Relaxed surfaces of CuNi3O6 (Cmmm)

Miller indices refer to the conventional cell with roughly a = 7.2 Å, b = 9.3 Å, c = 2.9 Å. A slab's termination, or an adsorbate's site, needn't be the most stable one. Unless it was free, the lattice is the bulk crystal's, which may come from another functional.

A (100) slab (9 Cu, 27 Ni and 54 O atoms), relaxed in RPBE with the first 45 atoms held:
90
Lattice="8.7571 0 0 0 9.5048 0 0 0 24.7153" pbc="T T F"
Ni 0 0 6.594
Ni 2.919 0 6.594
Ni 5.838 0 6.594
O 0 1.728 6.613
O 2.919 1.728 6.613
O 5.838 1.728 6.613
O 0 7.777 6.613
O 2.919 7.777 6.613
O 5.838 7.777 6.613
Ni 1.46 2.455 7.608
Ni 4.379 2.455 7.608
Ni 7.298 2.455 7.608
Ni 1.46 7.05 7.608
Ni 4.379 7.05 7.608
Ni 7.298 7.05 7.608
O 0 3.541 8.022
O 2.919 3.541 8.022
O 5.838 3.541 8.022
O 0 5.963 8.022
O 2.919 5.963 8.022
O 5.838 5.963 8.022
Cu 0 0 9.345
Cu 2.919 0 9.345
Cu 5.838 0 9.345
O 1.46 1.387 9.345
O 4.379 1.387 9.345
O 7.298 1.387 9.345
Ni 0 4.752 9.345
Ni 2.919 4.752 9.345
Ni 5.838 4.752 9.345
O 1.46 8.118 9.345
O 4.379 8.118 9.345
O 7.298 8.118 9.345
O 0 3.523 10.695
O 2.919 3.523 10.695
O 5.838 3.523 10.695
O 0 5.982 10.695
O 2.919 5.982 10.695
O 5.838 5.982 10.695
Ni 1.46 2.376 11.108
Ni 4.379 2.376 11.108
Ni 7.298 2.376 11.108
Ni 1.46 7.129 11.108
Ni 4.379 7.129 11.108
Ni 7.298 7.129 11.108
O 0 1.236 11.498
O 2.919 1.236 11.497
O 5.838 1.236 11.497
O 0 8.269 11.498
O 2.919 8.269 11.497
O 5.838 8.269 11.497
Ni 0 0.001 12.822
Ni 2.919 0.002 12.822
Ni 5.838 0.002 12.822
O 1.458 3.422 13.018
O 4.379 3.422 13.016
O 7.299 3.422 13.018
O 1.459 6.093 13.001
O 4.379 6.093 13
O 7.298 6.093 13.001
Cu 0 4.758 13.124
Cu 2.919 4.757 13.128
Cu 5.838 4.757 13.128
O 0 1.256 14.127
O 2.918 1.258 14.125
O 5.839 1.258 14.125
O 0 8.25 14.126
O 2.919 8.251 14.125
O 5.838 8.251 14.125
Ni 1.46 2.34 14.675
Ni 4.379 2.34 14.674
Ni 7.297 2.34 14.675
Ni 1.46 7.162 14.662
Ni 4.379 7.162 14.663
Ni 7.297 7.162 14.662
O 0 6.141 15.231
O 2.919 6.14 15.231
O 5.838 6.14 15.231
O 0 3.352 15.259
O 2.919 3.356 15.251
O 5.838 3.356 15.251
Cu 0 9.497 16.202
Cu 2.919 9.497 16.202
Cu 5.838 9.497 16.202
O 1.459 1.231 16.289
O 4.379 1.232 16.288
O 7.298 1.231 16.289
O 1.46 8.257 16.285
O 4.379 8.257 16.285
O 7.297 8.257 16.285

A (100) slab with CO added as an adsorbate (1 C, 9 Cu, 27 Ni and 55 O atoms), relaxed in RPBE with the first 51 atoms held:
92
Lattice="8.7571 0 0 0 9.5048 0 0 0 24.7153" pbc="T T F"
O 1.46 1.246 5.931
O 4.379 1.246 5.931
O 7.298 1.246 5.931
O 1.46 8.258 5.931
O 4.379 8.258 5.931
O 7.298 8.258 5.931
Cu 0 0 6.013
Cu 2.919 0 6.013
Cu 5.838 0 6.013
O 0 3.39 7.051
O 2.919 3.39 7.051
O 5.838 3.39 7.051
O 0 6.115 7.051
O 2.919 6.115 7.051
O 5.838 6.115 7.051
Ni 1.46 2.357 7.577
Ni 4.379 2.357 7.577
Ni 7.298 2.357 7.577
Ni 1.46 7.148 7.577
Ni 4.379 7.148 7.577
Ni 7.298 7.148 7.577
O 0 1.258 8.068
O 2.919 1.258 8.068
O 5.838 1.258 8.068
O 0 8.247 8.068
O 2.919 8.247 8.068
O 5.838 8.247 8.068
Ni 0 0 9.345
Ni 2.919 0 9.345
Ni 5.838 0 9.345
O 1.46 3.365 9.345
O 4.379 3.365 9.345
O 7.298 3.365 9.345
Cu 0 4.752 9.345
Cu 2.919 4.752 9.345
Cu 5.838 4.752 9.345
O 1.46 6.14 9.345
O 4.379 6.14 9.345
O 7.298 6.14 9.345
O 0 1.229 10.695
O 2.919 1.229 10.695
O 5.838 1.229 10.695
O 0 8.275 10.695
O 2.919 8.275 10.695
O 5.838 8.275 10.695
Ni 1.46 2.376 11.108
Ni 4.379 2.376 11.108
Ni 7.298 2.376 11.108
Ni 1.46 7.129 11.108
Ni 4.379 7.129 11.108
Ni 7.298 7.129 11.108
O 0 3.515 11.514
O 2.919 3.515 11.514
O 5.838 3.515 11.521
O 0 5.989 11.514
O 2.919 5.989 11.514
O 5.838 5.989 11.521
Cu 0.003 -0.001 12.786
Cu 2.916 -0.001 12.786
Cu 5.838 -0.001 12.813
Ni 0.001 4.752 12.848
Ni 2.918 4.752 12.847
O 4.379 1.347 12.948
O 7.297 1.346 12.949
Ni 5.839 4.752 12.858
O 4.379 8.156 12.947
O 7.297 8.157 12.947
O 1.46 1.35 12.956
O 1.46 8.152 12.955
O 2.921 3.535 14.179
O 5.838 3.536 14.195
O 8.754 3.534 14.179
O 2.922 5.969 14.179
O 5.839 5.967 14.195
O 8.754 5.969 14.18
Ni 4.379 2.441 14.623
Ni 7.296 2.44 14.623
Ni 1.459 2.458 14.63
Ni 1.46 7.046 14.628
Ni 4.38 7.062 14.622
Ni 7.297 7.063 14.622
O 5.837 1.727 15.635
O -0.001 1.763 15.648
O 2.92 1.763 15.647
O 0 7.741 15.646
O 2.921 7.741 15.645
O 5.837 7.777 15.634
Ni 5.835 0 15.712
Ni 0.08 0 15.811
Ni 2.844 0 15.809
C 1.463 9.501 17.113
O 1.464 9.495 18.281

A (100) slab with CO added as an adsorbate (1 C, 9 Cu, 27 Ni and 55 O atoms), relaxed in RPBE with the first 51 atoms held:
92
Lattice="8.7571 0 0 0 9.5048 0 0 0 24.7153" pbc="T T F"
O 1.46 1.246 5.931
O 4.379 1.246 5.931
O 7.298 1.246 5.931
O 1.46 8.258 5.931
O 4.379 8.258 5.931
O 7.298 8.258 5.931
Cu 0 0 6.013
Cu 2.919 0 6.013
Cu 5.838 0 6.013
O 0 3.39 7.051
O 2.919 3.39 7.051
O 5.838 3.39 7.051
O 0 6.115 7.051
O 2.919 6.115 7.051
O 5.838 6.115 7.051
Ni 1.46 2.357 7.577
Ni 4.379 2.357 7.577
Ni 7.298 2.357 7.577
Ni 1.46 7.148 7.577
Ni 4.379 7.148 7.577
Ni 7.298 7.148 7.577
O 0 1.258 8.068
O 2.919 1.258 8.068
O 5.838 1.258 8.068
O 0 8.247 8.068
O 2.919 8.247 8.068
O 5.838 8.247 8.068
Ni 0 0 9.345
Ni 2.919 0 9.345
Ni 5.838 0 9.345
O 1.46 3.365 9.345
O 4.379 3.365 9.345
O 7.298 3.365 9.345
Cu 0 4.752 9.345
Cu 2.919 4.752 9.345
Cu 5.838 4.752 9.345
O 1.46 6.14 9.345
O 4.379 6.14 9.345
O 7.298 6.14 9.345
O 0 1.229 10.695
O 2.919 1.229 10.695
O 5.838 1.229 10.695
O 0 8.275 10.695
O 2.919 8.275 10.695
O 5.838 8.275 10.695
Ni 1.46 2.376 11.108
Ni 4.379 2.376 11.108
Ni 7.298 2.376 11.108
Ni 1.46 7.129 11.108
Ni 4.379 7.129 11.108
Ni 7.298 7.129 11.108
O 0 3.516 11.546
O 2.918 3.517 11.526
O 5.839 3.517 11.526
O 0 5.989 11.546
O 2.918 5.987 11.526
O 5.839 5.987 11.526
Cu 2.924 0 12.733
Cu 5.833 0 12.732
Cu 0 0 12.788
O 1.465 1.33 12.931
O 7.292 1.33 12.931
O 4.378 1.351 12.919
Ni 0 4.752 12.9
Ni 2.909 4.752 12.87
Ni 5.848 4.752 12.87
O 1.465 8.174 12.931
O 4.378 8.154 12.919
O 7.292 8.174 12.931
O 0 3.512 14.236
O 2.906 3.526 14.201
O 5.852 3.526 14.201
O 0 5.993 14.236
O 2.906 5.979 14.201
O 5.852 5.979 14.201
Ni 1.457 2.392 14.611
Ni 4.379 2.44 14.601
Ni 7.301 2.392 14.611
Ni 1.457 7.113 14.611
Ni 4.379 7.065 14.601
Ni 7.301 7.113 14.611
O 0.001 1.519 15.471
O 0.001 7.986 15.471
O 2.953 1.663 15.587
O 5.805 1.661 15.585
O 2.953 7.842 15.587
O 5.805 7.843 15.585
Ni 3.131 0 16.036
Ni 5.624 0 16.038
Ni 0.007 0 16.463
C 0.02 0 18.221
O 0.031 0 19.377

A (100) slab with CO added as an adsorbate (1 C, 9 Cu, 27 Ni and 55 O atoms), relaxed in RPBE with the first 45 atoms held:
92
Lattice="8.7571 0 0 0 9.5048 0 0 0 24.7153" pbc="T T F"
Ni 0 0 6.594
Ni 2.919 0 6.594
Ni 5.838 0 6.594
O 0 1.728 6.613
O 2.919 1.728 6.613
O 5.838 1.728 6.613
O 0 7.777 6.613
O 2.919 7.777 6.613
O 5.838 7.777 6.613
Ni 1.46 2.455 7.608
Ni 4.379 2.455 7.608
Ni 7.298 2.455 7.608
Ni 1.46 7.05 7.608
Ni 4.379 7.05 7.608
Ni 7.298 7.05 7.608
O 0 3.541 8.022
O 2.919 3.541 8.022
O 5.838 3.541 8.022
O 0 5.963 8.022
O 2.919 5.963 8.022
O 5.838 5.963 8.022
Cu 0 0 9.345
Cu 2.919 0 9.345
Cu 5.838 0 9.345
O 1.46 1.387 9.345
O 4.379 1.387 9.345
O 7.298 1.387 9.345
Ni 0 4.752 9.345
Ni 2.919 4.752 9.345
Ni 5.838 4.752 9.345
O 1.46 8.118 9.345
O 4.379 8.118 9.345
O 7.298 8.118 9.345
O 0 3.523 10.695
O 2.919 3.523 10.695
O 5.838 3.523 10.695
O 0 5.982 10.695
O 2.919 5.982 10.695
O 5.838 5.982 10.695
Ni 1.46 2.376 11.108
Ni 4.379 2.376 11.108
Ni 7.298 2.376 11.108
Ni 1.46 7.129 11.108
Ni 4.379 7.129 11.108
Ni 7.298 7.129 11.108
O 0 1.233 11.526
O 2.915 1.24 11.494
O 5.842 1.24 11.494
O 0 8.281 11.519
O 2.916 8.272 11.488
O 5.842 8.272 11.488
Ni 2.859 0.002 12.806
Ni 5.898 0.002 12.806
Ni 0.001 0.002 12.878
Cu 0 4.767 12.913
O 1.484 6.117 12.918
O 4.379 6.107 12.949
O 7.274 6.117 12.919
O 1.469 3.432 13.034
O 4.379 3.414 13.024
O 7.289 3.432 13.034
Cu 2.926 4.76 13.057
Cu 5.832 4.76 13.058
O 2.9 1.231 14.14
O 5.857 1.231 14.14
O 0.001 8.177 14.144
O 2.904 8.269 14.132
O 5.855 8.269 14.132
O 0.001 1.318 14.158
Ni 1.511 7.121 14.638
Ni 7.248 7.121 14.638
Ni 4.379 7.153 14.621
Ni 4.379 2.314 14.68
Ni 7.25 2.35 14.71
Ni 1.508 2.351 14.711
O 0.002 5.698 15.079
O 2.945 6.109 15.173
O 5.815 6.108 15.172
O 2.948 3.311 15.309
O 5.811 3.311 15.308
O 0.001 3.458 15.579
C 0 4.741 16.071
Cu 0.001 9.437 16.2
Cu 2.923 9.441 16.235
Cu 5.836 9.441 16.235
O 1.473 1.167 16.307
O 4.379 1.177 16.303
O 7.286 1.166 16.307
O 1.466 8.187 16.28
O 4.38 8.204 16.283
O 7.293 8.187 16.28
O 8.754 4.98 17.254

A (100) slab with O2H added as an adsorbate (9 Cu, 1 H, 27 Ni and 56 O atoms), relaxed in RPBE with the first 51 atoms held:
93
Lattice="8.7571 0 0 0 9.5048 0 0 0 24.7153" pbc="T T F"
O 1.46 1.246 5.931
O 4.379 1.246 5.931
O 7.298 1.246 5.931
O 1.46 8.258 5.931
O 4.379 8.258 5.931
O 7.298 8.258 5.931
Cu 0 0 6.013
Cu 2.919 0 6.013
Cu 5.838 0 6.013
O 0 3.39 7.051
O 2.919 3.39 7.051
O 5.838 3.39 7.051
O 0 6.115 7.051
O 2.919 6.115 7.051
O 5.838 6.115 7.051
Ni 1.46 2.357 7.577
Ni 4.379 2.357 7.577
Ni 7.298 2.357 7.577
Ni 1.46 7.148 7.577
Ni 4.379 7.148 7.577
Ni 7.298 7.148 7.577
O 0 1.258 8.068
O 2.919 1.258 8.068
O 5.838 1.258 8.068
O 0 8.247 8.068
O 2.919 8.247 8.068
O 5.838 8.247 8.068
Ni 0 0 9.345
Ni 2.919 0 9.345
Ni 5.838 0 9.345
O 1.46 3.365 9.345
O 4.379 3.365 9.345
O 7.298 3.365 9.345
Cu 0 4.752 9.345
Cu 2.919 4.752 9.345
Cu 5.838 4.752 9.345
O 1.46 6.14 9.345
O 4.379 6.14 9.345
O 7.298 6.14 9.345
O 0 1.229 10.695
O 2.919 1.229 10.695
O 5.838 1.229 10.695
O 0 8.275 10.695
O 2.919 8.275 10.695
O 5.838 8.275 10.695
Ni 1.46 2.376 11.108
Ni 4.379 2.376 11.108
Ni 7.298 2.376 11.108
Ni 1.46 7.129 11.108
Ni 4.379 7.129 11.108
Ni 7.298 7.129 11.108
O 0.001 3.515 11.52
O 2.918 3.515 11.519
O 5.838 3.517 11.515
O 0.001 5.989 11.52
O 2.918 5.989 11.519
O 5.838 5.988 11.515
Cu -0.001 0 12.795
Cu 2.92 0 12.795
Cu 5.837 9.502 12.79
O 4.383 1.349 12.937
O 7.293 1.346 12.938
Ni 0.01 4.751 12.856
Ni 2.909 4.751 12.854
Ni 5.84 4.753 12.851
O 4.381 8.154 12.94
O 7.295 8.155 12.941
O 1.46 1.341 12.969
O 1.46 8.167 12.965
O 0.008 3.533 14.191
O 2.91 3.534 14.188
O 5.84 3.537 14.184
O 0.008 5.97 14.19
O 2.908 5.97 14.188
O 5.839 5.965 14.187
Ni 1.46 2.431 14.633
Ni 4.382 2.448 14.616
Ni 7.295 2.443 14.618
Ni 4.381 7.046 14.629
Ni 1.459 7.071 14.626
Ni 7.293 7.053 14.629
O 2.973 1.747 15.634
O 5.833 1.723 15.621
O 8.711 1.749 15.637
O 5.831 7.772 15.633
O 2.966 7.748 15.656
O 8.715 7.751 15.652
Ni 5.812 9.502 15.752
Ni 8.651 0 15.864
Ni 3.051 9.504 15.867
O 1.467 0.073 16.978
H 1.49 7.756 17.566
O 1.47 8.616 18.045

A (100) slab with O2H added as an adsorbate (9 Cu, 1 H, 27 Ni and 56 O atoms), relaxed in RPBE with the first 51 atoms held:
93
Lattice="8.7571 0 0 0 9.5048 0 0 0 24.7153" pbc="T T F"
O 1.46 1.246 5.931
O 4.379 1.246 5.931
O 7.298 1.246 5.931
O 1.46 8.258 5.931
O 4.379 8.258 5.931
O 7.298 8.258 5.931
Cu 0 0 6.013
Cu 2.919 0 6.013
Cu 5.838 0 6.013
O 0 3.39 7.051
O 2.919 3.39 7.051
O 5.838 3.39 7.051
O 0 6.115 7.051
O 2.919 6.115 7.051
O 5.838 6.115 7.051
Ni 1.46 2.357 7.577
Ni 4.379 2.357 7.577
Ni 7.298 2.357 7.577
Ni 1.46 7.148 7.577
Ni 4.379 7.148 7.577
Ni 7.298 7.148 7.577
O 0 1.258 8.068
O 2.919 1.258 8.068
O 5.838 1.258 8.068
O 0 8.247 8.068
O 2.919 8.247 8.068
O 5.838 8.247 8.068
Ni 0 0 9.345
Ni 2.919 0 9.345
Ni 5.838 0 9.345
O 1.46 3.365 9.345
O 4.379 3.365 9.345
O 7.298 3.365 9.345
Cu 0 4.752 9.345
Cu 2.919 4.752 9.345
Cu 5.838 4.752 9.345
O 1.46 6.14 9.345
O 4.379 6.14 9.345
O 7.298 6.14 9.345
O 0 1.229 10.695
O 2.919 1.229 10.695
O 5.838 1.229 10.695
O 0 8.275 10.695
O 2.919 8.275 10.695
O 5.838 8.275 10.695
Ni 1.46 2.376 11.108
Ni 4.379 2.376 11.108
Ni 7.298 2.376 11.108
Ni 1.46 7.129 11.108
Ni 4.379 7.129 11.108
Ni 7.298 7.129 11.108
O 2.916 3.517 11.518
O 5.841 3.517 11.526
O 2.916 5.988 11.518
O 5.843 5.989 11.526
O 8.756 3.516 11.554
O -0.001 5.988 11.552
Cu 5.819 0 12.768
Cu 0.003 9.503 12.754
Cu 2.934 9.502 12.76
O 1.472 1.336 12.913
O 7.284 1.329 12.925
O 4.376 1.367 12.928
Ni 2.888 4.752 12.856
Ni 5.876 4.754 12.868
Ni 8.749 4.753 12.914
O 4.378 8.137 12.93
O 1.473 8.166 12.925
O 7.286 8.18 12.936
O 2.882 3.538 14.192
O 5.871 3.534 14.204
O 8.747 3.489 14.238
O 2.89 5.962 14.194
O 5.882 5.97 14.208
O 8.752 6.014 14.234
Ni 7.286 2.347 14.587
Ni 1.462 2.374 14.578
Ni 4.372 2.486 14.614
Ni 4.382 7.014 14.619
Ni 1.476 7.122 14.599
Ni 7.293 7.164 14.597
O 0.021 1.454 15.46
O 0.046 7.968 15.545
O 2.951 1.717 15.61
O 5.768 1.707 15.62
O 2.967 7.773 15.624
O 5.774 7.797 15.63
Ni 5.538 -0.001 15.77
Ni 3.089 9.498 15.77
Ni 0.365 9.49 16.398
O 0.826 9.157 18.08
O 8.427 8.951 18.924
H 8.683 8.118 19.371

A (100) slab (9 Cu, 27 Ni and 54 O atoms), relaxed in RPBE with the first 51 atoms held:
90
Lattice="8.7571 0 0 0 9.5048 0 0 0 24.7153" pbc="T T F"
O 1.46 1.246 5.931
O 4.379 1.246 5.931
O 7.298 1.246 5.931
O 1.46 8.258 5.931
O 4.379 8.258 5.931
O 7.298 8.258 5.931
Cu 0 0 6.013
Cu 2.919 0 6.013
Cu 5.838 0 6.013
O 0 3.39 7.051
O 2.919 3.39 7.051
O 5.838 3.39 7.051
O 0 6.115 7.051
O 2.919 6.115 7.051
O 5.838 6.115 7.051
Ni 1.46 2.357 7.577
Ni 4.379 2.357 7.577
Ni 7.298 2.357 7.577
Ni 1.46 7.148 7.577
Ni 4.379 7.148 7.577
Ni 7.298 7.148 7.577
O 0 1.258 8.068
O 2.919 1.258 8.068
O 5.838 1.258 8.068
O 0 8.247 8.068
O 2.919 8.247 8.068
O 5.838 8.247 8.068
Ni 0 0 9.345
Ni 2.919 0 9.345
Ni 5.838 0 9.345
O 1.46 3.365 9.345
O 4.379 3.365 9.345
O 7.298 3.365 9.345
Cu 0 4.752 9.345
Cu 2.919 4.752 9.345
Cu 5.838 4.752 9.345
O 1.46 6.14 9.345
O 4.379 6.14 9.345
O 7.298 6.14 9.345
O 0 1.229 10.695
O 2.919 1.229 10.695
O 5.838 1.229 10.695
O 0 8.275 10.695
O 2.919 8.275 10.695
O 5.838 8.275 10.695
Ni 1.46 2.376 11.108
Ni 4.379 2.376 11.108
Ni 7.298 2.376 11.108
Ni 1.46 7.129 11.108
Ni 4.379 7.129 11.108
Ni 7.298 7.129 11.108
O 2.92 3.518 11.516
O 5.841 3.516 11.535
O 8.755 3.516 11.535
O 2.919 5.987 11.516
O 5.84 5.989 11.535
O 8.754 5.989 11.535
Cu 5.833 0 12.749
Cu 0.005 0 12.751
Cu 2.919 0 12.756
O 1.466 1.348 12.924
O 4.374 1.349 12.925
O 7.298 1.325 12.944
Ni 2.919 4.752 12.852
Ni 5.866 4.753 12.88
Ni 8.73 4.752 12.881
O 1.465 8.157 12.924
O 4.373 8.156 12.924
O 7.297 8.18 12.943
O 2.92 3.54 14.191
O 5.863 3.522 14.216
O 8.736 3.523 14.217
O 2.918 5.965 14.19
O 5.86 5.983 14.216
O 8.734 5.982 14.217
Ni 1.468 2.441 14.61
Ni 4.373 2.442 14.61
Ni 7.299 2.387 14.627
Ni 1.466 7.064 14.609
Ni 4.37 7.063 14.61
Ni 7.297 7.118 14.627
O 0.062 1.627 15.579
O 5.777 1.628 15.581
O 2.92 1.727 15.623
O 2.919 7.778 15.623
O 0.06 7.879 15.577
O 5.776 7.876 15.582
Ni 2.92 0 15.843
Ni 0.39 0 16.07
Ni 5.443 0 16.068

A (100) slab with CH3 added as an adsorbate (1 C, 9 Cu, 3 H, 27 Ni and 54 O atoms), relaxed in RPBE with the first 45 atoms held:
94
Lattice="8.7571 0 0 0 9.5048 0 0 0 24.7153" pbc="T T F"
Ni 0 0 6.594
Ni 2.919 0 6.594
Ni 5.838 0 6.594
O 0 1.728 6.613
O 2.919 1.728 6.613
O 5.838 1.728 6.613
O 0 7.777 6.613
O 2.919 7.777 6.613
O 5.838 7.777 6.613
Ni 1.46 2.455 7.608
Ni 4.379 2.455 7.608
Ni 7.298 2.455 7.608
Ni 1.46 7.05 7.608
Ni 4.379 7.05 7.608
Ni 7.298 7.05 7.608
O 0 3.541 8.022
O 2.919 3.541 8.022
O 5.838 3.541 8.022
O 0 5.963 8.022
O 2.919 5.963 8.022
O 5.838 5.963 8.022
Cu 0 0 9.345
Cu 2.919 0 9.345
Cu 5.838 0 9.345
O 1.46 1.387 9.345
O 4.379 1.387 9.345
O 7.298 1.387 9.345
Ni 0 4.752 9.345
Ni 2.919 4.752 9.345
Ni 5.838 4.752 9.345
O 1.46 8.118 9.345
O 4.379 8.118 9.345
O 7.298 8.118 9.345
O 0 3.523 10.695
O 2.919 3.523 10.695
O 5.838 3.523 10.695
O 0 5.982 10.695
O 2.919 5.982 10.695
O 5.838 5.982 10.695
Ni 1.46 2.376 11.108
Ni 4.379 2.376 11.108
Ni 7.298 2.376 11.108
Ni 1.46 7.129 11.108
Ni 4.379 7.129 11.108
Ni 7.298 7.129 11.108
O 0 1.245 11.506
O 2.916 1.244 11.504
O 5.841 1.244 11.504
O 0 8.28 11.507
O 2.921 8.273 11.493
O 5.837 8.273 11.493
Ni -0.001 0.02 12.838
Ni 2.907 0.002 12.818
Ni 5.849 0.002 12.818
O 1.461 6.115 12.939
O 7.296 6.115 12.939
O 4.378 6.099 12.954
O 4.379 3.437 13.113
O 1.462 3.453 13.132
O 7.295 3.453 13.132
Cu 0 4.777 13.1
Cu 2.919 4.769 13.143
Cu 5.838 4.769 13.143
O 2.918 1.236 14.147
O 5.839 1.236 14.147
O 0 1.296 14.138
O 2.921 8.245 14.125
O 5.836 8.245 14.125
O 0 8.266 14.137
Ni 1.461 7.138 14.615
Ni 4.378 7.127 14.621
Ni 7.296 7.138 14.615
Ni 4.379 2.298 14.738
Ni 1.496 2.292 14.767
Ni 7.261 2.292 14.767
O 0 6.09 15.128
O 2.913 6.07 15.141
O 5.844 6.07 15.141
O 2.934 3.247 15.417
O 5.824 3.247 15.418
O 0 3.351 15.489
Cu 0 9.386 16.203
Cu 2.925 9.383 16.222
Cu 5.832 9.383 16.222
O 1.47 1.112 16.315
O 4.379 1.111 16.326
O 7.288 1.112 16.315
O 1.462 8.143 16.28
O 4.379 8.138 16.285
O 7.295 8.143 16.279
C 0.001 3.708 16.88
H 0.896 4.319 17.062
H 7.857 4.312 17.058
H 0.003 2.829 17.536

A (100) slab with N added as an adsorbate (9 Cu, 1 N, 27 Ni and 54 O atoms), relaxed in RPBE with the first 51 atoms held:
91
Lattice="8.7571 0 0 0 9.5048 0 0 0 24.7153" pbc="T T F"
O 1.46 1.246 5.931
O 4.379 1.246 5.931
O 7.298 1.246 5.931
O 1.46 8.258 5.931
O 4.379 8.258 5.931
O 7.298 8.258 5.931
Cu 0 0 6.013
Cu 2.919 0 6.013
Cu 5.838 0 6.013
O 0 3.39 7.051
O 2.919 3.39 7.051
O 5.838 3.39 7.051
O 0 6.115 7.051
O 2.919 6.115 7.051
O 5.838 6.115 7.051
Ni 1.46 2.357 7.577
Ni 4.379 2.357 7.577
Ni 7.298 2.357 7.577
Ni 1.46 7.148 7.577
Ni 4.379 7.148 7.577
Ni 7.298 7.148 7.577
O 0 1.258 8.068
O 2.919 1.258 8.068
O 5.838 1.258 8.068
O 0 8.247 8.068
O 2.919 8.247 8.068
O 5.838 8.247 8.068
Ni 0 0 9.345
Ni 2.919 0 9.345
Ni 5.838 0 9.345
O 1.46 3.365 9.345
O 4.379 3.365 9.345
O 7.298 3.365 9.345
Cu 0 4.752 9.345
Cu 2.919 4.752 9.345
Cu 5.838 4.752 9.345
O 1.46 6.14 9.345
O 4.379 6.14 9.345
O 7.298 6.14 9.345
O 0 1.229 10.695
O 2.919 1.229 10.695
O 5.838 1.229 10.695
O 0 8.275 10.695
O 2.919 8.275 10.695
O 5.838 8.275 10.695
Ni 1.46 2.376 11.108
Ni 4.379 2.376 11.108
Ni 7.298 2.376 11.108
Ni 1.46 7.129 11.108
Ni 4.379 7.129 11.108
Ni 7.298 7.129 11.108
O -0.001 3.518 11.544
O 2.919 3.516 11.538
O 5.839 3.518 11.544
O -0.001 5.987 11.544
O 2.919 5.988 11.538
O 5.839 5.987 11.544
Cu 0.001 0 12.74
Cu 2.919 0 12.72
Cu 5.838 0 12.738
O 1.465 1.337 12.916
O 4.374 1.337 12.916
O 7.297 1.339 12.918
Ni 2.92 4.752 12.887
Ni 5.84 4.752 12.899
Ni 8.754 4.752 12.899
O 1.465 8.168 12.916
O 4.374 8.168 12.916
O 7.297 8.166 12.918
O 0.001 3.507 14.231
O 2.92 3.525 14.222
O 5.838 3.507 14.232
O 0.001 5.997 14.231
O 2.92 5.98 14.222
O 5.838 5.998 14.232
Ni 1.465 2.391 14.592
Ni 4.375 2.39 14.592
Ni 7.298 2.376 14.591
Ni 1.465 7.113 14.592
Ni 4.375 7.114 14.592
Ni 7.298 7.129 14.591
O 0.006 1.535 15.48
O 5.834 1.539 15.486
O 0.006 7.97 15.48
O 5.834 7.965 15.486
O 2.919 1.606 15.554
O 2.919 7.899 15.554
Ni 2.919 0 16.174
Ni 6.004 0 16.4
Ni 8.592 0 16.398
N 7.299 0 17.467

A (100) slab with N added as an adsorbate (9 Cu, 1 N, 27 Ni and 54 O atoms), relaxed in RPBE with the first 51 atoms held:
91
Lattice="8.7571 0 0 0 9.5048 0 0 0 24.7153" pbc="T T F"
O 1.46 1.246 5.931
O 4.379 1.246 5.931
O 7.298 1.246 5.931
O 1.46 8.258 5.931
O 4.379 8.258 5.931
O 7.298 8.258 5.931
Cu 0 0 6.013
Cu 2.919 0 6.013
Cu 5.838 0 6.013
O 0 3.39 7.051
O 2.919 3.39 7.051
O 5.838 3.39 7.051
O 0 6.115 7.051
O 2.919 6.115 7.051
O 5.838 6.115 7.051
Ni 1.46 2.357 7.577
Ni 4.379 2.357 7.577
Ni 7.298 2.357 7.577
Ni 1.46 7.148 7.577
Ni 4.379 7.148 7.577
Ni 7.298 7.148 7.577
O 0 1.258 8.068
O 2.919 1.258 8.068
O 5.838 1.258 8.068
O 0 8.247 8.068
O 2.919 8.247 8.068
O 5.838 8.247 8.068
Ni 0 0 9.345
Ni 2.919 0 9.345
Ni 5.838 0 9.345
O 1.46 3.365 9.345
O 4.379 3.365 9.345
O 7.298 3.365 9.345
Cu 0 4.752 9.345
Cu 2.919 4.752 9.345
Cu 5.838 4.752 9.345
O 1.46 6.14 9.345
O 4.379 6.14 9.345
O 7.298 6.14 9.345
O 0 1.229 10.695
O 2.919 1.229 10.695
O 5.838 1.229 10.695
O 0 8.275 10.695
O 2.919 8.275 10.695
O 5.838 8.275 10.695
Ni 1.46 2.376 11.108
Ni 4.379 2.376 11.108
Ni 7.298 2.376 11.108
Ni 1.46 7.129 11.108
Ni 4.379 7.129 11.108
Ni 7.298 7.129 11.108
O 2.919 5.993 11.539
O 5.836 5.989 11.535
O 0.001 3.512 11.566
O 2.92 3.517 11.556
O 5.84 3.515 11.553
O 0 5.978 11.574
Cu 2.929 9.498 12.733
Cu 5.829 9.496 12.713
Cu 8.753 9.482 12.727
O 1.461 1.308 12.916
O 4.381 1.34 12.927
O 7.302 1.309 12.916
Ni 0.004 4.731 12.947
Ni 2.927 4.778 12.899
Ni 5.837 4.77 12.895
O 7.281 8.144 12.892
O 1.466 8.154 12.897
O 4.381 8.169 12.919
O 5.819 3.581 14.249
O 2.911 6.031 14.239
O 5.83 6.016 14.226
O 0.013 3.368 14.251
O 2.969 3.594 14.252
O 0.008 5.985 14.266
Ni 7.276 2.35 14.507
Ni 1.527 2.357 14.487
Ni 4.383 2.425 14.598
Ni 7.297 7.135 14.573
Ni 1.457 7.169 14.568
Ni 4.369 7.158 14.596
O 8.726 8.055 15.423
O 5.863 1.63 15.509
O 2.913 1.676 15.544
O 5.865 7.934 15.547
O 2.907 8.028 15.469
Ni 6.097 0.042 16.115
Ni 8.611 0.175 16.18
Ni 2.517 0.098 16.282
N 1.2 0.54 17.393
O 0.443 1.529 17.538
